Relaxed structures from a DFT study of these cases:
- the W-H pair (W on Cu's site and interstitial H) in Cu (Fm-3m); 108-site supercell
- W on Cu's site in Cu (Fm-3m); 108-site supercell
- interstitial H in Cu (Fm-3m); 108-site supercell

They can include metastable forms, forms that only their symmetry keeps from distorting, and reference structures, such as a clean host or a free molecule. Many lattices were held, and may come from another functional. Learned potentials proposed many of the starting structures, and made any amorphous part.

A supercell with W in place of Cu and interstitial H (107 Cu, 1 H and 1 W atoms), relaxed in r2SCAN:
109
Lattice="0 0 10.7158 10.7158 0 0 0 10.7158 0" pbc="T T T"
Cu 1.786 1.791 0
Cu 1.786 5.358 0.001
Cu 5.353 5.358 0
Cu 8.934 5.358 0
Cu 1.786 8.925 0
Cu 1.786 0 1.787
Cu 5.28 0 1.815
H 7.144 0 1.831
Cu 9.008 0 1.815
Cu 0.014 1.804 1.796
Cu 3.558 1.804 1.796
Cu 7.144 1.864 1.815
Cu 1.786 3.581 1.791
Cu 5.34 3.586 1.796
Cu 8.947 3.586 1.796
Cu 0.009 5.358 1.791
Cu 3.563 5.358 1.791
Cu 7.144 5.358 1.787
Cu 1.786 7.135 1.791
Cu 5.34 7.13 1.796
Cu 8.947 7.13 1.796
Cu 0.014 8.912 1.796
Cu 3.558 8.912 1.796
Cu 7.144 8.852 1.815
Cu 0.017 0 3.589
Cu 3.555 0 3.589
Cu 1.786 1.793 3.578
Cu 5.34 1.804 3.598
Cu 8.947 1.804 3.598
Cu 0.009 3.581 3.579
Cu 3.563 3.581 3.579
Cu 7.144 3.589 3.589
Cu 1.786 5.358 3.579
Cu 5.351 5.358 3.578
Cu 8.937 5.358 3.578
Cu 0.009 7.135 3.579
Cu 3.563 7.135 3.579
Cu 7.144 7.127 3.589
Cu 1.786 8.923 3.578
Cu 5.34 8.912 3.598
Cu 8.947 8.912 3.598
Cu 7.144 0 3.661
Cu 1.786 0 5.354
Cu 5.341 0 5.367
Cu 8.947 0 5.367
Cu 0.014 1.798 5.361
Cu 3.558 1.798 5.361
Cu 7.144 1.803 5.367
Cu 1.786 3.58 5.36
Cu 5.346 3.586 5.361
Cu 8.941 3.586 5.361
Cu 0.008 5.358 5.36
Cu 3.564 5.358 5.36
Cu 7.144 5.358 5.354
Cu 1.786 7.136 5.36
Cu 5.346 7.13 5.361
Cu 8.941 7.13 5.361
Cu 0.014 8.918 5.361
Cu 3.558 8.918 5.361
Cu 7.144 8.913 5.367
Cu 0.023 0 7.126
Cu 3.549 0 7.126
Cu 7.144 0 7.135
Cu 1.786 1.794 7.139
Cu 5.342 1.802 7.128
Cu 8.946 1.802 7.128
Cu 0.009 3.581 7.14
Cu 3.563 3.581 7.14
Cu 7.144 3.595 7.126
Cu 1.786 5.358 7.141
Cu 5.35 5.358 7.139
Cu 8.938 5.358 7.139
Cu 0.009 7.135 7.14
Cu 3.563 7.135 7.14
Cu 7.144 7.121 7.126
Cu 1.786 8.922 7.139
Cu 5.342 8.914 7.128
Cu 8.946 8.914 7.128
Cu 1.786 0 8.923
Cu 5.318 0 8.882
Cu 8.97 0 8.882
Cu 0.016 1.8 8.916
Cu 3.556 1.8 8.916
Cu 7.144 1.826 8.882
Cu 1.786 3.581 8.925
Cu 5.344 3.588 8.916
Cu 8.943 3.588 8.916
Cu 0.009 5.358 8.925
Cu 3.563 5.358 8.925
Cu 7.144 5.358 8.923
Cu 1.786 7.135 8.925
Cu 5.344 7.128 8.916
Cu 8.943 7.128 8.916
Cu 0.016 8.916 8.916
Cu 3.556 8.916 8.916
Cu 7.144 8.89 8.882
Cu 0.011 0 10.706
Cu 3.561 0 10.706
W 7.144 0 10.667
Cu 5.324 1.82 10.705
Cu 8.964 1.82 10.705
Cu 0.016 3.587 10.714
Cu 3.556 3.587 10.714
Cu 7.144 3.583 10.706
Cu 0.016 7.128 10.714
Cu 3.556 7.128 10.714
Cu 7.144 7.133 10.706
Cu 5.324 8.895 10.705
Cu 8.964 8.895 10.705

A supercell with W in place of Cu and interstitial H (107 Cu, 1 H and 1 W atoms), relaxed in r2SCAN:
109
Lattice="0 0 10.7158 10.7158 0 0 0 10.7158 0" pbc="T T T"
Cu 0.015 3.585 -0.001
Cu 3.559 7.129 -0.001
Cu 1.789 0.005 1.789
Cu 5.326 0.005 1.817
Cu 8.957 0.038 1.813
Cu 0.018 1.801 1.796
Cu 3.559 1.799 1.797
Cu 7.139 1.818 1.817
Cu 1.789 3.579 1.793
Cu 5.345 3.585 1.797
Cu 8.941 3.586 1.797
Cu 0.014 5.353 1.792
Cu 3.565 5.355 1.793
Cu 7.139 5.355 1.789
Cu 1.791 7.13 1.792
Cu 5.343 7.126 1.796
Cu 8.942 7.091 1.798
Cu 0.053 8.918 1.798
Cu 3.558 8.919 1.797
Cu 7.106 8.902 1.813
H 8.977 8.882 1.834
Cu 0.02 0.01 3.592
Cu 3.559 0.001 3.587
Cu 7.135 0.009 3.59
Cu 1.79 1.794 3.581
Cu 5.344 1.8 3.588
Cu 8.94 1.801 3.59
Cu 0.008 3.577 3.58
Cu 3.567 3.577 3.58
Cu 7.143 3.585 3.587
Cu 1.79 5.353 3.58
Cu 5.349 5.354 3.581
Cu 8.936 5.353 3.586
Cu 0.018 7.126 3.59
Cu 3.567 7.136 3.58
Cu 7.133 7.124 3.592
Cu 1.791 8.924 3.586
Cu 5.343 8.919 3.59
Cu 8.942 8.918 3.625
Cu 1.788 0.002 5.359
Cu 5.35 0.001 5.361
Cu 8.933 0.005 5.361
Cu 0.009 1.794 5.362
Cu 3.564 1.792 5.359
Cu 7.142 1.793 5.361
Cu 1.788 3.576 5.36
Cu 5.352 3.579 5.359
Cu 8.937 3.579 5.361
Cu 0.009 5.353 5.362
Cu 3.568 5.355 5.36
Cu 7.142 5.356 5.359
Cu 1.79 7.135 5.362
Cu 5.349 7.135 5.362
Cu 8.936 7.13 5.363
Cu 0.014 8.924 5.363
Cu 3.565 8.923 5.361
Cu 7.139 8.926 5.361
Cu 0.015 0.001 7.131
Cu 3.554 0.001 7.126
Cu 7.142 0.002 7.135
Cu 1.787 1.792 7.136
Cu 5.344 1.8 7.129
Cu 8.941 1.799 7.131
Cu 0.008 3.577 7.139
Cu 3.566 3.578 7.138
Cu 7.143 3.59 7.126
Cu 1.788 5.355 7.14
Cu 5.352 5.357 7.136
Cu 8.937 5.355 7.137
Cu 0.008 7.136 7.139
Cu 3.567 7.136 7.139
Cu 7.143 7.129 7.131
Cu 1.789 8.923 7.137
Cu 5.345 8.919 7.131
Cu 8.941 8.919 7.13
Cu 1.789 0.001 8.922
Cu 5.315 0.004 8.887
Cu 8.961 0.005 8.898
Cu 0.016 1.8 8.916
Cu 3.557 1.8 8.916
Cu 7.14 1.829 8.887
Cu 1.787 3.579 8.923
Cu 5.344 3.587 8.916
Cu 8.941 3.585 8.917
Cu 0.009 5.354 8.921
Cu 3.564 5.357 8.923
Cu 7.142 5.355 8.922
Cu 1.79 7.135 8.921
Cu 5.344 7.128 8.916
Cu 8.94 7.126 8.915
Cu 0.018 8.919 8.915
Cu 3.559 8.919 8.917
Cu 7.139 8.899 8.898
Cu 0.018 0.009 10.707
Cu 3.563 0.002 10.714
W 7.114 0.03 10.686
Cu 1.789 1.793 10.714
Cu 5.315 1.829 10.712
Cu 8.961 1.818 10.711
Cu 3.554 3.59 10.715
Cu 7.142 3.581 10.714
Cu 1.788 5.356 10.714
Cu 5.35 5.355 10.714
Cu 8.933 5.355 10.711
Cu 0.02 7.124 10.705
Cu 7.135 7.126 10.707
Cu 1.789 8.926 10.711
Cu 5.326 8.899 10.711
Cu 8.957 8.902 10.678

A supercell with W in place of Cu and interstitial H (107 Cu, 1 H and 1 W atoms), relaxed in r2SCAN:
109
Lattice="0 0 10.7158 10.7158 0 0 0 10.7158 0" pbc="T T T"
Cu 0.004 0 0.009
Cu 3.567 0 0.038
W 7.156 0 0.011
Cu 1.775 1.798 0.011
Cu 5.34 1.825 0.012
Cu 8.962 1.82 0.002
Cu 0.01 3.59 0.001
Cu 3.559 3.586 0.004
Cu 7.147 3.586 0.002
Cu 1.784 5.358 0.001
Cu 5.354 5.358 0.001
Cu 8.932 5.358 0
Cu 0.01 7.126 0.001
Cu 3.559 7.13 0.004
Cu 7.147 7.13 0.002
Cu 1.775 8.917 0.011
Cu 5.34 8.891 0.012
Cu 8.962 8.895 0.002
Cu 1.78 0 1.793
Cu 5.335 0 1.821
Cu 8.965 0 1.827
Cu 0.007 1.801 1.802
Cu 3.56 1.802 1.799
Cu 7.148 1.821 1.821
Cu 1.783 3.582 1.793
Cu 5.349 3.588 1.799
Cu 8.938 3.587 1.797
Cu 0.004 5.358 1.791
Cu 3.564 5.358 1.792
Cu 7.143 5.358 1.791
Cu 1.783 7.134 1.793
Cu 5.349 7.128 1.799
Cu 8.938 7.129 1.797
Cu 0.007 8.915 1.802
Cu 3.56 8.914 1.799
Cu 7.148 8.895 1.821
Cu 0.016 0 3.59
Cu 3.559 0 3.589
Cu 7.147 0 3.583
Cu 1.785 1.793 3.579
Cu 5.348 1.798 3.584
Cu 8.94 1.799 3.584
Cu 0.003 3.58 3.576
Cu 3.565 3.579 3.577
Cu 7.144 3.588 3.585
Cu 1.783 5.358 3.575
Cu 5.351 5.358 3.578
Cu 8.934 5.358 3.578
Cu 0.003 7.136 3.576
Cu 3.565 7.137 3.577
Cu 7.144 7.128 3.585
Cu 1.785 8.923 3.579
Cu 5.348 8.918 3.584
Cu 8.94 8.917 3.584
Cu 1.784 0 5.36
Cu 5.362 0 5.355
Cu 8.936 0 5.355
Cu 0.002 1.795 5.354
Cu 3.566 1.798 5.357
Cu 7.148 1.793 5.353
Cu 1.782 3.58 5.354
Cu 5.354 3.582 5.354
Cu 8.934 3.581 5.356
Cu 0.002 5.358 5.355
Cu 3.566 5.358 5.356
Cu 7.143 5.358 5.356
Cu 1.782 7.136 5.354
Cu 5.354 7.134 5.354
Cu 8.934 7.135 5.356
Cu 0.002 8.921 5.354
Cu 3.566 8.918 5.357
Cu 7.148 8.923 5.353
Cu 0.012 0 7.124
Cu 3.565 0 7.096
Cu 7.151 0 7.125
Cu 1.775 1.802 7.128
Cu 5.361 1.807 7.122
Cu 8.94 1.798 7.129
Cu 0 3.581 7.135
Cu 3.566 3.579 7.133
Cu 7.147 3.589 7.128
Cu 1.783 5.358 7.136
Cu 5.353 5.358 7.135
Cu 8.934 5.358 7.136
Cu 0 7.134 7.135
Cu 3.566 7.136 7.133
Cu 7.147 7.127 7.128
Cu 1.775 8.914 7.128
Cu 5.361 8.908 7.122
Cu 8.94 8.918 7.129
Cu 1.74 0 8.93
H 3.55 0 8.907
Cu 5.373 0 8.896
Cu 8.964 0 8.899
Cu 0.008 1.804 8.919
Cu 3.562 1.835 8.921
Cu 7.149 1.82 8.9
Cu 1.781 3.581 8.924
Cu 5.353 3.587 8.919
Cu 8.94 3.587 8.919
Cu 0.004 5.358 8.923
Cu 3.565 5.358 8.923
Cu 7.145 5.358 8.926
Cu 1.781 7.135 8.924
Cu 5.353 7.129 8.919
Cu 8.94 7.129 8.919
Cu 0.008 8.912 8.919
Cu 3.562 8.881 8.921
Cu 7.149 8.896 8.9

A supercell with W in place of Cu and interstitial H (107 Cu, 1 H and 1 W atoms), relaxed in r2SCAN:
109
Lattice="0 0 10.7158 10.7158 0 0 0 10.7158 0" pbc="T T T"
Cu 3.564 -0.001 -0.001
Cu 3.556 7.128 0
Cu 7.143 7.136 -0.001
Cu 5.318 8.889 0.001
H 8.17 1.026 1.026
Cu 0.023 1.797 1.797
Cu 3.557 1.797 1.797
Cu 1.789 3.581 1.79
Cu 5.32 3.608 1.798
Cu 8.941 3.595 1.797
Cu 0.009 5.361 1.79
Cu 3.559 5.364 1.793
Cu 7.139 5.357 1.789
Cu 1.792 7.131 1.793
Cu 5.344 7.13 1.8
Cu 8.941 7.129 1.797
Cu 0.036 8.892 1.798
Cu 3.558 8.916 1.8
Cu 7.139 8.891 1.821
Cu 1.785 10.711 1.789
Cu 5.319 10.711 1.821
Cu 7.043 1.879 1.879
Cu 9.023 10.615 1.879
Cu 1.789 1.79 3.581
Cu 5.32 1.798 3.608
Cu 8.941 1.797 3.595
Cu 0.001 3.573 3.573
Cu 3.558 3.582 3.582
Cu 7.138 3.598 3.598
Cu 1.784 5.356 3.578
Cu 5.345 5.364 3.585
Cu 8.934 5.361 3.581
Cu 0.01 7.13 3.582
Cu 3.565 7.137 3.582
Cu 7.14 7.125 3.589
Cu 1.792 8.917 3.585
Cu 5.345 8.917 3.589
Cu 8.942 8.892 3.608
Cu 0.026 10.71 3.598
Cu 3.553 10.712 3.589
Cu 7.137 10.709 3.591
Cu 0.009 1.79 5.361
Cu 3.559 1.793 5.364
Cu 7.139 1.789 5.357
Cu 1.784 3.578 5.356
Cu 5.345 3.585 5.364
Cu 8.934 3.581 5.361
Cu 0.006 5.356 5.356
Cu 3.564 5.36 5.36
Cu 7.14 5.36 5.36
Cu 1.788 7.136 5.36
Cu 5.35 7.139 5.363
Cu 8.937 7.131 5.364
Cu 0.013 8.917 5.364
Cu 3.567 8.922 5.363
Cu 7.141 8.921 5.364
Cu 1.788 10.712 5.36
Cu 5.349 10.713 5.364
Cu 8.933 10.711 5.357
Cu 3.556 0 7.128
Cu 7.143 -0.001 7.136
Cu 1.792 1.793 7.131
Cu 5.344 1.8 7.13
Cu 8.941 1.797 7.129
Cu 0.01 3.582 7.13
Cu 3.565 3.582 7.137
Cu 7.14 3.589 7.125
Cu 1.788 5.36 7.136
Cu 5.35 5.363 7.139
Cu 8.937 5.364 7.131
Cu 0.01 7.137 7.137
Cu 3.567 7.139 7.139
Cu 7.144 7.128 7.128
Cu 1.791 8.922 7.139
Cu 5.347 8.919 7.135
Cu 8.944 8.916 7.13
Cu 0.017 10.712 7.125
Cu 5.318 0.001 8.889
Cu 0.036 1.798 8.892
Cu 3.558 1.8 8.916
Cu 7.139 1.821 8.891
Cu 1.792 3.585 8.917
Cu 5.345 3.589 8.917
Cu 8.942 3.608 8.892
Cu 0.013 5.364 8.917
Cu 3.567 5.363 8.922
Cu 7.141 5.364 8.921
Cu 1.791 7.139 8.922
Cu 5.347 7.135 8.919
Cu 8.944 7.13 8.916
Cu 0.017 8.917 8.917
Cu 3.563 8.919 8.919
Cu 7.145 8.889 8.889
Cu 1.792 10.713 8.921
Cu 8.965 10.711 8.891
Cu 9.023 1.879 10.615
Cu 1.785 1.789 10.711
Cu 5.319 1.821 10.711
Cu 0.026 3.598 10.71
Cu 3.553 3.589 10.712
Cu 7.137 3.591 10.709
Cu 1.788 5.36 10.712
Cu 5.349 5.364 10.713
Cu 8.933 5.357 10.711
Cu 0.017 7.125 10.712
Cu 1.792 8.921 10.713
Cu 8.965 8.891 10.711
Cu 0.019 10.709 10.709
W 7.124 10.696 10.696
